Relaxed structures from a DFT study of the gas-phase protolysis Pt(acac)2 + HI → Pt(acac)I + Hacac; Hacac: acetylacetone (enol), acac: acetylacetonate

They can include metastable forms and fragments. Learned potentials proposed many of the starting structures.

A free molecule (5 C, 7 H, 1 I, 2 O and 1 Pt atoms, singlet), relaxed in ωB97X-D3(BJ):
16
pbc="F F F"
Pt 1.234 1.88 0.588
C -1.493 -0.73 1.972
H -2.234 -0.913 1.176
H -0.979 -1.683 2.171
H -1.988 -0.354 2.876
C -0.525 0.264 1.445
O -0.425 1.42 1.887
C 0.454 0.061 0.318
H 1.192 -0.736 0.505
C -0.226 -0.082 -1.032
C 0.648 -0.306 -2.239
H 0.096 -0.896 -2.983
H 0.888 0.676 -2.674
H 1.602 -0.786 -1.979
O -1.437 0 -1.114
I 3.193 2.185 -0.917

The products' complex (10 C, 15 H, 1 I, 4 O and 1 Pt atoms, singlet), relaxed in ωB97X-D3(BJ):
31
pbc="F F F"
Pt -0.448 -0.692 -0.985
C -1.969 0.671 -4.696
H -1.199 0.213 -5.336
H -2.853 0.016 -4.73
H -2.23 1.663 -5.087
C -1.457 0.728 -3.279
O -1.138 -0.414 -2.81
C -1.376 1.966 -2.619
H -1.695 2.843 -3.182
C -0.923 2.18 -1.307
C -0.901 3.582 -0.746
H -1.551 3.622 0.142
H -1.236 4.33 -1.476
H 0.121 3.822 -0.416
O -0.514 1.284 -0.501
C 2.492 -1.094 0.287
H 2.387 -0.157 -0.28
H 2.366 -1.919 -0.433
H 3.481 -1.151 0.761
C 1.387 -1.19 1.288
O 0.186 -1.004 0.926
C 1.655 -1.506 2.654
H 2.687 -1.647 2.97
C 0.645 -1.673 3.578
C 0.892 -2.037 5.007
H 1.964 -2.128 5.221
H 0.447 -1.27 5.66
H 0.389 -2.991 5.228
O -0.633 -1.534 3.283
I -0.276 -3.2 -1.443
H -0.698 -1.312 2.319
